Relaxed structures from a DFT study of S on As's site at the Ga core of the 30° Shockley partial in GaAs (F-43m)

They can include metastable forms and reference structures, such as a clean host or a free molecule. Learned potentials proposed many of the starting structures, and made any amorphous part.

The defect in the dipole's cell (As287Ga288S, charge -1), relaxed in r2SCAN:
576
Lattice="21.4436 -19.6645 0.9696 20.3312 19.6645 -0.8532 0 0 16.0337" pbc="T T T"
As 12.494 9.402 -0.365
Ga 28.726 10.242 -0.28
As 17.193 6.129 -0.19
As 24.151 6.126 -0.152
Ga 19.511 6.94 -0.154
Ga 26.451 6.95 -0.205
As 19.49 9.395 -0.164
As 26.43 9.397 -0.204
Ga 14.826 10.211 -0.236
Ga 21.806 10.213 -0.155
As 14.854 12.675 -0.207
Ga 24.216 3.676 -0.101
As 21.813 12.667 -0.117
Ga 17.186 13.484 -0.13
Ga 24.126 13.491 -0.141
As 24.158 15.943 -0.064
Ga 15.156 0.391 0.035
As 17.247 15.94 -0.043
Ga 19.579 16.774 -0.012
As 12.894 -0.438 0.064
Ga 26.861 -2.86 0.233
Ga 12.954 -2.891 0.264
As 31.636 -3.587 0.388
Ga 10.732 -6.251 0.473
Ga 31.622 -6.075 0.492
As 10.718 -3.846 0.476
As 8.4 -6.995 0.608
Ga 6.132 -2.873 0.745
Ga 33.979 -2.801 0.86
As 6.213 -0.411 0.935
Ga 3.956 0.419 0.981
As 41.196 -0.426 1.113
Ga 38.919 0.411 1.168
As 4.225 2.874 1.215
As 34.147 -0.334 1.275
Ga 6.594 3.664 1.291
As 6.642 6.132 1.377
Ga 34.506 3.758 1.504
As 34.508 6.189 1.539
Ga 8.987 6.921 1.548
Ga 11.328 10.248 1.612
As 11.415 2.792 1.673
S 32.187 3.039 1.698
As 13.686 6.121 1.714
Ga 29.894 7.014 1.675
As 29.895 9.444 1.7
Ga 13.728 3.656 1.785
Ga 27.666 3.695 1.849
As 27.616 6.144 1.793
Ga 16.01 6.939 1.799
As 15.999 9.399 1.781
As 22.962 9.392 1.846
Ga 18.324 10.211 1.837
Ga 25.27 10.212 1.81
As 25.268 12.657 1.846
As 9.514 -0.613 1.949
As 30.054 -0.387 1.942
As 18.434 2.855 1.9
As 25.38 2.856 1.909
Ga 20.742 3.671 1.914
As 20.679 6.124 1.859
Ga 22.988 6.942 1.853
As 18.341 12.668 1.876
Ga 20.662 13.489 1.898
As 23.22 -0.421 2.043
Ga 11.703 0.357 2.047
Ga 18.577 0.404 2.045
Ga 25.516 0.402 2.005
As 20.71 15.943 1.983
Ga 23.031 16.778 1.965
As 16.29 -0.419 2.074
As 18.722 -16.79 2.214
Ga 21.042 -15.957 2.184
As 21.044 -3.688 2.184
Ga 16.402 -2.87 2.2
Ga 23.354 -2.873 2.188
As 21.109 -13.502 2.255
Ga 16.502 -12.677 2.313
Ga 23.434 -12.684 2.267
As 16.499 -10.227 2.333
As 23.454 -10.226 2.291
Ga 18.812 -9.41 2.29
Ga 25.781 -9.414 2.336
As 18.79 -6.958 2.269
As 25.773 -6.953 2.305
Ga 14.159 -6.149 2.337
Ga 21.102 -6.141 2.254
As 14.112 -3.701 2.274
As 28.06 -3.668 2.283
Ga 30.384 -2.816 2.319
Ga 28.1 -6.131 2.376
Ga 32.177 0.674 2.418
As 30.45 -10.261 2.479
Ga 11.883 -9.435 2.458
As 11.871 -7.005 2.479
As 32.793 -6.936 2.531
Ga 9.556 -2.965 2.463
Ga 7.241 -6.187 2.632
As 7.254 -3.754 2.701
Ga 35.132 -6.147 2.751
As 35.184 -3.682 2.838
Ga 37.545 -2.894 2.939
Ga 7.533 0.382 2.932
As 2.819 -0.421 2.976
Ga 0.542 0.417 3.036
As 37.779 -0.439 3.155
Ga 35.5 0.351 3.247
As 7.787 2.829 3.3
As 35.581 2.843 3.466
Ga 10.165 3.584 3.602
As 10.163 6.074 3.585
Ga 33.388 7.006 3.573
As 12.495 9.405 3.644
Ga 31.051 3.857 3.748
As 31.061 6.26 3.664
Ga 12.49 6.926 3.691
Ga 28.736 10.235 3.728
As 14.932 2.845 3.83
As 28.834 2.849 3.827
As 17.19 6.125 3.819
Ga 26.456 6.959 3.806
As 19.49 9.394 3.844
As 26.433 9.404 3.804
Ga 14.824 10.22 3.771
As 14.845 12.687 3.801
As 21.917 2.853 3.929
Ga 17.247 3.668 3.883
Ga 24.215 3.675 3.908
As 24.156 6.127 3.855
Ga 19.508 6.939 3.855
Ga 21.806 10.213 3.854
As 21.817 12.667 3.891
Ga 17.18 13.487 3.883
Ga 24.132 13.492 3.867
As 24.173 15.945 3.942
Ga 22.054 0.401 4.036
Ga 28.907 0.366 3.97
As 17.233 15.944 3.977
Ga 19.566 16.775 4.002
As 12.807 -0.442 4.11
As 19.762 -0.417 4.053
As 26.625 -0.424 4.051
Ga 15.095 0.394 4.057
As 22.18 -16.785 4.179
Ga 17.562 -15.961 4.224
Ga 24.519 -15.96 4.194
As 17.575 -3.69 4.205
As 24.533 -3.693 4.216
Ga 19.874 -2.869 4.176
As 17.638 -13.506 4.302
As 24.587 -13.502 4.273
Ga 19.956 -12.684 4.266
Ga 26.925 -12.695 4.339
As 19.968 -10.229 4.291
Ga 15.353 -9.404 4.349
Ga 22.287 -9.413 4.29
As 15.328 -6.959 4.332
As 22.27 -6.958 4.268
Ga 17.631 -6.139 4.273
Ga 24.589 -6.147 4.294
Ga 12.944 -2.89 4.277
Ga 26.848 -2.87 4.252
As 13.05 -10.231 4.439
As 26.953 -10.229 4.353
As 29.298 -6.936 4.406
As 31.658 -3.588 4.398
Ga 29.288 -9.414 4.457
Ga 10.7 -6.168 4.486
Ga 31.628 -6.076 4.498
As 10.665 -3.726 4.491
As 8.396 -6.992 4.616
Ga 6.161 -2.896 4.747
Ga 34.034 -2.856 4.855
As 6.309 -0.434 4.901
Ga 32.256 0.678 4.905
Ga 4.028 0.411 4.969
As 41.15 -0.423 5.139
Ga 38.864 0.411 5.21
As 4.238 2.871 5.218
As 34.364 -0.435 5.276
Ga 6.601 3.669 5.292
As 6.645 6.135 5.38
Ga 34.524 3.774 5.5
As 34.543 6.204 5.551
Ga 8.99 6.92 5.556
Ga 11.327 10.249 5.621
As 11.394 2.794 5.681
As 32.241 2.994 5.658
As 13.681 6.114 5.724
Ga 29.903 7.002 5.715
As 29.898 9.436 5.716
Ga 13.721 3.646 5.799
Ga 27.674 3.693 5.834
As 27.617 6.142 5.8
Ga 16.007 6.936 5.807
As 15.998 9.397 5.786
Ga 18.324 10.208 5.845
Ga 25.27 10.209 5.821
As 30.238 -0.351 5.937
As 18.438 2.855 5.908
As 25.382 2.856 5.914
Ga 20.744 3.671 5.923
As 20.681 6.124 5.866
Ga 22.99 6.94 5.86
As 22.962 9.391 5.854
As 18.343 12.664 5.881
As 25.266 12.654 5.858
Ga 20.664 13.488 5.903
Ga 18.59 0.404 6.037
Ga 25.483 0.403 6.044
As 20.716 15.942 5.984
Ga 23.036 16.781 5.968
As 16.306 -0.421 6.056
As 23.197 -0.423 6.066
Ga 11.589 0.36 6.087
As 18.697 -16.788 6.218
Ga 21.025 -15.959 6.189
As 21.042 -3.687 6.196
Ga 16.405 -2.873 6.2
Ga 23.351 -2.873 6.199
As 21.102 -13.502 6.264
Ga 16.515 -12.655 6.322
Ga 23.429 -12.683 6.276
As 16.51 -10.212 6.345
As 23.454 -10.224 6.299
Ga 18.819 -9.4 6.3
Ga 25.782 -9.412 6.345
As 18.793 -6.951 6.281
As 25.778 -6.95 6.313
Ga 14.162 -6.152 6.34
Ga 21.103 -6.139 6.265
As 14.116 -3.705 6.276
As 28.077 -3.658 6.287
Ga 30.404 -2.791 6.318
Ga 28.107 -6.124 6.382
As 30.45 -10.263 6.488
Ga 11.883 -9.438 6.454
As 11.872 -7.007 6.453
As 32.789 -6.936 6.544
Ga 7.239 -6.194 6.646
Ga 9.539 -2.971 6.559
As 7.241 -3.761 6.729
Ga 35.128 -6.152 6.775
As 35.172 -3.691 6.879
Ga 37.524 -2.883 6.96
As 9.571 -0.605 7.014
As 2.844 -0.419 6.954
Ga 0.567 0.416 7.018
Ga 7.395 0.395 6.965
As 37.693 -0.421 7.205
Ga 35.404 0.443 7.338
As 7.762 2.832 7.31
As 35.599 2.901 7.489
Ga 10.154 3.574 7.619
As 10.157 6.067 7.597
Ga 33.379 6.999 7.577
Ga 31.072 3.749 7.704
As 31.073 6.191 7.687
Ga 12.485 6.923 7.7
As 12.493 9.402 7.652
Ga 28.731 10.233 7.736
As 14.941 2.843 7.839
As 28.812 2.886 7.844
As 17.193 6.129 7.827
Ga 26.457 6.946 7.817
As 26.432 9.394 7.813
Ga 14.826 10.21 7.78
As 14.853 12.673 7.809
Ga 28.998 0.442 7.911
As 21.92 2.852 7.939
Ga 17.25 3.673 7.891
Ga 24.221 3.675 7.917
As 24.154 6.125 7.865
Ga 19.511 6.94 7.864
As 19.49 9.395 7.853
Ga 21.806 10.212 7.863
As 21.813 12.667 7.901
Ga 17.185 13.484 7.886
Ga 24.126 13.49 7.877
As 26.701 -0.411 8.029
As 17.246 15.94 7.974
As 24.158 15.942 7.953
Ga 19.578 16.774 8.005
As 12.894 -0.438 8.081
As 19.74 -0.417 8.068
Ga 15.156 0.391 8.052
Ga 22.033 0.4 8.054
As 22.181 -16.785 8.178
Ga 24.521 -15.962 8.194
As 17.566 -3.687 8.216
As 24.542 -3.685 8.222
Ga 19.867 -2.868 8.186
Ga 17.58 -15.955 8.252
As 17.642 -13.499 8.313
As 24.588 -13.503 8.277
Ga 19.957 -12.68 8.278
Ga 26.927 -12.701 8.346
As 19.973 -10.225 8.3
Ga 22.291 -9.409 8.3
As 15.32 -6.958 8.343
As 22.275 -6.954 8.276
Ga 17.625 -6.137 8.283
Ga 24.595 -6.141 8.3
Ga 12.954 -2.892 8.281
Ga 26.859 -2.86 8.251
As 13.04 -10.227 8.449
As 26.952 -10.233 8.362
Ga 15.346 -9.404 8.359
As 29.294 -6.938 8.415
As 31.642 -3.587 8.41
Ga 29.285 -9.415 8.464
Ga 10.732 -6.251 8.49
Ga 31.622 -6.073 8.509
As 10.718 -3.847 8.492
As 8.402 -7.001 8.623
Ga 6.132 -2.874 8.762
Ga 33.997 -2.811 8.878
As 6.212 -0.411 8.953
Ga 3.955 0.418 8.998
As 41.195 -0.426 9.128
Ga 38.917 0.412 9.184
As 4.22 2.875 9.231
As 34.157 -0.366 9.3
Ga 6.591 3.664 9.307
As 6.64 6.132 9.394
Ga 34.49 3.754 9.53
As 34.533 6.192 9.559
Ga 8.986 6.921 9.565
Ga 11.327 10.248 9.629
As 11.415 2.792 9.691
As 32.191 3 9.71
As 13.685 6.121 9.731
Ga 29.906 7.006 9.7
As 29.897 9.439 9.719
Ga 13.728 3.656 9.802
As 27.623 6.138 9.812
Ga 16.01 6.939 9.816
As 15.998 9.4 9.799
Ga 25.274 10.209 9.827
As 18.438 2.856 9.917
As 25.384 2.856 9.927
Ga 20.748 3.671 9.932
Ga 27.675 3.686 9.872
As 20.682 6.123 9.876
Ga 22.992 6.939 9.871
As 22.965 9.39 9.863
Ga 18.323 10.211 9.855
As 18.34 12.668 9.893
As 25.27 12.655 9.862
Ga 20.662 13.489 9.915
As 9.513 -0.613 9.961
As 30.044 -0.41 9.967
Ga 25.518 0.403 10.022
As 20.71 15.943 9.999
Ga 23.03 16.778 9.982
As 16.291 -0.418 10.091
As 23.222 -0.42 10.059
Ga 11.701 0.357 10.064
Ga 18.578 0.404 10.062
As 18.724 -16.789 10.23
Ga 21.041 -15.959 10.2
As 21.045 -3.686 10.201
Ga 16.403 -2.869 10.217
Ga 23.354 -2.872 10.204
As 21.108 -13.503 10.272
Ga 16.505 -12.662 10.331
Ga 23.432 -12.686 10.284
As 23.453 -10.229 10.307
Ga 18.818 -9.402 10.307
As 18.794 -6.952 10.286
As 25.769 -6.959 10.322
Ga 21.104 -6.138 10.271
As 14.112 -3.7 10.291
As 28.051 -3.681 10.298
Ga 30.37 -2.826 10.334
As 16.508 -10.216 10.351
Ga 25.779 -9.417 10.353
Ga 14.159 -6.148 10.354
Ga 28.093 -6.139 10.392
Ga 32.166 0.656 10.394
As 30.449 -10.262 10.495
Ga 11.883 -9.435 10.477
As 11.871 -7.004 10.496
As 32.792 -6.937 10.549
Ga 9.556 -2.963 10.479
Ga 7.244 -6.192 10.648
As 7.256 -3.757 10.716
Ga 35.133 -6.155 10.772
As 35.188 -3.696 10.859
Ga 7.535 0.382 10.948
Ga 37.545 -2.894 10.958
As 2.818 -0.421 10.993
Ga 0.541 0.417 11.052
As 37.781 -0.439 11.172
Ga 35.504 0.362 11.265
As 7.786 2.829 11.316
As 35.616 2.852 11.48
Ga 10.164 3.584 11.618
As 10.162 6.074 11.601
Ga 33.382 7.004 11.577
Ga 31.078 3.849 11.731
As 31.056 6.261 11.705
Ga 12.49 6.926 11.708
As 12.494 9.405 11.661
Ga 28.741 10.229 11.747
As 14.932 2.846 11.847
As 17.191 6.125 11.836
Ga 26.463 6.954 11.821
As 26.436 9.401 11.822
Ga 14.824 10.219 11.791
As 14.845 12.685 11.823
As 21.925 2.854 11.95
As 28.842 2.859 11.862
Ga 17.248 3.668 11.9
Ga 24.226 3.673 11.93
As 24.161 6.126 11.874
Ga 19.509 6.939 11.872
As 19.49 9.394 11.86
Ga 21.807 10.213 11.87
As 21.817 12.667 11.907
Ga 17.18 13.487 11.9
Ga 24.132 13.492 11.883
Ga 28.907 0.377 11.988
As 17.234 15.943 11.995
As 24.173 15.945 11.959
Ga 19.566 16.775 12.019
As 12.807 -0.442 12.127
As 19.764 -0.416 12.069
As 26.626 -0.425 12.068
Ga 15.095 0.395 12.074
Ga 22.057 0.402 12.053
As 22.178 -16.785 12.198
Ga 24.517 -15.961 12.212
As 17.575 -3.688 12.223
As 24.531 -3.694 12.232
Ga 19.875 -2.867 12.193
Ga 17.579 -15.961 12.252
As 17.644 -13.504 12.316
As 24.586 -13.502 12.29
Ga 19.957 -12.683 12.284
As 19.97 -10.227 12.308
Ga 22.288 -9.412 12.308
As 15.329 -6.957 12.349
As 22.269 -6.958 12.285
Ga 17.632 -6.137 12.29
Ga 24.588 -6.148 12.31
Ga 12.943 -2.89 12.294
Ga 26.845 -2.87 12.265
Ga 26.925 -12.696 12.356
As 26.952 -10.23 12.37
Ga 15.352 -9.401 12.364
As 29.297 -6.938 12.422
As 31.657 -3.588 12.412
As 13.052 -10.231 12.456
Ga 29.287 -9.415 12.474
Ga 10.7 -6.167 12.502
Ga 31.627 -6.074 12.514
As 10.664 -3.725 12.507
As 8.398 -6.996 12.635
Ga 6.162 -2.897 12.763
Ga 34.036 -2.856 12.869
As 6.31 -0.434 12.917
Ga 32.248 0.637 12.88
Ga 4.029 0.411 12.985
As 41.152 -0.424 13.157
Ga 38.867 0.412 13.224
As 4.239 2.871 13.235
As 34.369 -0.44 13.29
Ga 6.601 3.669 13.309
As 6.645 6.135 13.397
Ga 34.515 3.764 13.492
As 34.542 6.197 13.556
Ga 8.99 6.92 13.573
Ga 11.327 10.25 13.638
As 11.394 2.794 13.697
As 32.242 2.96 13.684
As 13.681 6.114 13.741
Ga 29.904 7.004 13.732
As 29.898 9.438 13.745
Ga 13.72 3.646 13.815
As 27.62 6.142 13.822
Ga 16.007 6.935 13.824
As 15.998 9.396 13.804
Ga 25.27 10.209 13.836
As 18.438 2.855 13.924
As 25.393 2.857 13.944
Ga 20.745 3.671 13.939
Ga 27.688 3.692 13.853
As 20.681 6.123 13.883
Ga 22.99 6.94 13.875
As 22.962 9.391 13.87
Ga 18.324 10.208 13.862
As 18.344 12.664 13.898
As 25.266 12.655 13.874
Ga 20.665 13.488 13.92
As 30.234 -0.359 13.955
As 20.717 15.942 14.001
Ga 23.037 16.78 13.984
As 16.306 -0.421 14.073
As 23.198 -0.422 14.084
Ga 11.589 0.36 14.105
Ga 18.59 0.404 14.054
Ga 25.484 0.403 14.058
As 18.704 -16.788 14.248
Ga 21.03 -15.959 14.215
As 21.043 -3.687 14.213
Ga 16.405 -2.872 14.217
Ga 23.351 -2.873 14.216
As 21.104 -13.503 14.282
Ga 16.513 -12.658 14.332
Ga 23.429 -12.683 14.294
As 23.453 -10.225 14.316
Ga 18.819 -9.401 14.316
As 18.793 -6.951 14.298
As 25.776 -6.952 14.33
Ga 21.103 -6.139 14.282
As 14.116 -3.705 14.293
As 28.071 -3.663 14.301
Ga 30.394 -2.793 14.328
As 16.509 -10.213 14.359
Ga 25.781 -9.413 14.362
Ga 14.163 -6.151 14.357
Ga 28.104 -6.127 14.398
As 30.45 -10.263 14.505
Ga 11.883 -9.436 14.466
As 11.872 -7.006 14.47
As 32.788 -6.934 14.56
Ga 9.539 -2.97 14.576
Ga 7.239 -6.192 14.661
As 7.241 -3.76 14.745
Ga 35.127 -6.148 14.795
As 35.168 -3.684 14.9
Ga 37.523 -2.884 14.977
As 9.573 -0.605 15.037
As 2.846 -0.419 14.971
Ga 0.569 0.416 15.035
Ga 7.395 0.395 14.981
As 37.7 -0.421 15.223
Ga 35.412 0.435 15.337
As 7.763 2.832 15.326
As 35.579 2.894 15.494
Ga 10.155 3.574 15.635
As 10.157 6.067 15.613
Ga 33.385 7.005 15.573
Ga 31.087 3.751 15.694
As 31.084 6.189 15.716
Ga 12.486 6.923 15.717
Ga 28.995 0.432 15.915
As 14.94 2.842 15.855
As 28.836 2.879 15.883
Ga 17.249 3.673 15.906
As 26.7 -0.41 16.047
As 21.917 2.852 15.956
As 19.739 -0.418 16.085
Ga 22.032 0.399 16.07
As 22.187 -16.786 16.2
Ga 24.525 -15.961 16.214
As 17.566 -3.688 16.233
As 24.543 -3.685 16.239
Ga 19.867 -2.869 16.203
Ga 17.575 -15.952 16.276
As 17.639 -13.499 16.326
As 24.59 -13.503 16.294
Ga 19.957 -12.681 16.295
As 19.972 -10.226 16.317
Ga 22.29 -9.409 16.317
As 22.275 -6.954 16.293
Ga 17.624 -6.138 16.3
Ga 24.595 -6.141 16.317
Ga 26.928 -12.7 16.364
As 26.953 -10.232 16.379
Ga 15.347 -9.406 16.372
As 15.32 -6.96 16.36
As 29.294 -6.937 16.432
As 13.04 -10.225 16.463
Ga 29.286 -9.414 16.482
